Relaxed structures from a DFT study of one Cr atom on free-standing monolayer 1T-TiS2 with one S vacancy in the upper face

They can include metastable forms and reference structures, such as a clean host or a free molecule. Learned potentials proposed many of the starting structures, and made any amorphous part.

A slab (CrS31Ti16, net moment 1 μB), relaxed in r2SCAN+rVV10:
48
Lattice="13.645 0 0 -6.8225 11.8169 0 0 0 17" pbc="T T F"
S 3.596 2.02 6.52
S 6.871 7.693 6.52
S 10.15 2.018 6.624
S 1.766 4.914 6.635
S 5.168 4.894 6.636
S 3.45 7.831 6.635
S 0.02 1.873 6.735
S 6.88 1.958 6.657
S -1.676 4.9 6.682
S 8.567 4.88 6.657
S -3.352 7.835 6.66
S 0.041 7.854 6.65
S -5.104 10.825 6.659
S -1.639 10.802 6.66
S 1.741 10.818 6.682
S 5.21 10.863 6.735
Ti 2.033 1.101 7.805
Ti 6.886 9.505 7.805
Ti 11.716 1.114 7.912
Ti 0.108 3.951 7.992
Ti 3.455 9.747 7.992
Ti -3.386 9.833 8.046
Ti 5.26 0.95 8.09
Ti 8.465 0.932 8.115
Ti 6.843 3.927 8.075
Ti 3.509 3.972 8.095
Ti 10.247 4.021 8.115
Ti 5.137 6.792 8.095
Ti 8.629 6.787 8.09
Ti -1.657 6.894 8.074
Ti 1.714 6.889 8.066
Ti 0.024 9.805 8.074
S 3.38 0.015 9.41
S 1.777 2.858 9.388
S 5.235 8.849 9.388
S 8.5 8.882 9.41
S -1.557 2.912 9.507
S 5.144 2.932 9.49
S -3.34 5.924 9.55
S 0.062 5.872 9.47
S 3.444 5.89 9.498
S 6.855 5.896 9.49
S 1.768 8.827 9.47
S -1.687 8.852 9.485
S 0.022 11.747 9.55
S 3.522 11.71 9.507
S 8.457 2.995 9.581
Cr 10.255 1.957 10.48

A slab (CrS31Ti16, net moment 2 μB), relaxed in r2SCAN+rVV10:
48
Lattice="13.645 0 0 -6.8225 11.8169 0 0 0 17" pbc="T T F"
S -1.708 4.907 6.946
S 5.159 4.892 6.945
S 8.541 4.95 6.942
S 1.731 10.821 6.948
S 10.23 1.947 6.963
S 6.84 1.952 6.962
S 1.755 4.888 7.003
S 0.058 7.872 6.966
S 3.451 7.858 6.957
S -3.368 7.955 7.032
S 6.836 7.96 7.046
S 3.453 1.914 7.066
S -1.73 10.767 7.085
S 5.222 10.786 7.12
S 0.1 1.881 7.628
Ti -0.004 4.226 8.35
Ti 1.79 6.912 8.349
Ti 11.633 0.88 8.411
Ti 8.442 0.973 8.395
Ti 3.543 3.914 8.43
Ti 6.871 3.916 8.382
Ti 10.184 3.972 8.359
Ti 5.128 6.769 8.366
Ti -1.647 6.861 8.377
Ti 8.577 6.896 8.378
Ti 0.14 9.805 8.379
Ti 3.355 9.81 8.391
Ti 5.248 0.914 8.455
Ti -3.068 9.634 8.681
Ti 6.607 9.63 8.687
Ti 2.126 1.132 8.78
S 8.516 2.944 9.792
S 5.217 2.957 9.835
S -3.404 5.907 9.79
S 3.472 5.924 9.81
S 6.857 5.887 9.78
S 1.735 8.796 9.828
S -5.051 8.854 9.79
Cr -0.016 1.966 9.944
S 11.741 3.036 9.91
S 0.063 5.946 9.862
S -6.588 11.604 9.934
S 0.088 11.762 9.867
S 3.352 11.752 9.889
S -1.495 8.741 9.967
S 5.019 8.742 9.952
S -3.209 11.684 9.985
S 1.91 3.095 10.058

A slab (CrS31Ti16, net moment 3 μB), relaxed in r2SCAN+rVV10:
48
Lattice="13.645 0 0 -6.8225 11.8169 0 0 0 17" pbc="T T F"
S -0.241 1.314 5.622
Cr -0.012 0.374 7.415
S -5.067 10.696 8.074
S 3.669 2.102 8.192
S 5.29 5.028 8.297
S 6.863 7.763 8.273
S 6.94 2.037 8.418
S -1.765 4.982 8.44
S -3.365 7.839 8.381
S 0.03 7.9 8.442
S 3.407 7.929 8.429
S -1.618 10.851 8.401
S 10.198 2.071 8.488
S 8.556 4.956 8.452
S 1.751 10.874 8.473
S 1.664 4.812 8.578
S 5.172 10.988 8.564
Ti 2.292 0.748 9.291
S 0.257 1.815 9.292
Ti 3.732 4.149 9.608
Ti 6.853 9.563 9.572
Ti 5.316 1.053 9.812
Ti 1.734 6.92 9.828
Ti 5.157 6.939 9.849
Ti -3.317 9.764 9.774
Ti 0.018 9.883 9.821
Ti 8.461 1.006 9.929
Ti 6.953 3.994 9.911
Ti -0.244 4.221 9.862
Ti 8.605 6.856 9.882
Ti -1.725 7.039 9.884
Ti 3.354 9.814 9.895
Ti 11.612 1.176 9.954
Ti 10.162 4.054 9.998
S 3.364 0.087 11.123
S -5.15 8.997 11.141
S 5.066 3.026 11.184
S 3.449 5.879 11.194
S 5.226 8.947 11.18
S 0.009 5.971 11.315
S 6.855 5.968 11.278
S -1.681 8.949 11.29
S 1.737 8.863 11.286
S -0.01 11.813 11.313
S 10.236 0.022 11.362
S 8.49 2.998 11.378
S -1.704 3.051 11.37
S -3.401 6.038 11.359

A slab (CrS31Ti16), relaxed in r2SCAN+rVV10:
48
Lattice="13.645 0 0 -6.8225 11.8169 0 0 0 17" pbc="T T F"
S -4.933 10.726 6.947
S 3.59 2.14 7.021
S -1.814 5.089 7.041
S 5.315 5.078 7.029
Cr 13.613 0.039 7.06
S 6.891 2.065 7.123
S 10.158 2.087 7.087
S 0.211 2.217 7.062
S 6.882 7.872 7.124
S 4.902 10.796 7.066
S 1.761 4.977 7.197
S 8.542 5.011 7.169
S -3.356 7.898 7.183
S 0.025 7.943 7.208
S 3.407 7.918 7.192
S -1.625 10.873 7.162
S 1.677 10.882 7.181
Ti 2.091 0.876 8.22
Ti -0.216 4.209 8.301
Ti 3.731 4.199 8.312
Ti 5.234 1.088 8.536
Ti 8.443 1.028 8.572
Ti 11.635 1.14 8.551
Ti 6.948 4.019 8.63
Ti 10.184 4.011 8.601
Ti 8.612 6.904 8.641
Ti 1.749 6.953 8.615
Ti 5.162 6.968 8.606
Ti -1.704 7.057 8.636
Ti 6.825 9.599 8.625
Ti -3.297 9.901 8.571
Ti 0.042 9.905 8.602
Ti 3.367 9.877 8.613
S 0.08 0.123 9.374
S 3.442 0.102 9.923
S -1.598 3.049 9.86
S 5.076 3.066 9.904
S 0.008 5.873 9.946
S 6.828 0.071 10.017
S 10.218 0.075 10.01
S 8.547 3.007 10.034
S 3.442 5.881 9.958
S -3.379 5.97 10.043
S 6.864 5.956 10.024
S -5.075 8.933 9.99
S 1.707 8.891 10.042
S 5.105 8.925 10.029
S -1.674 8.939 10.053
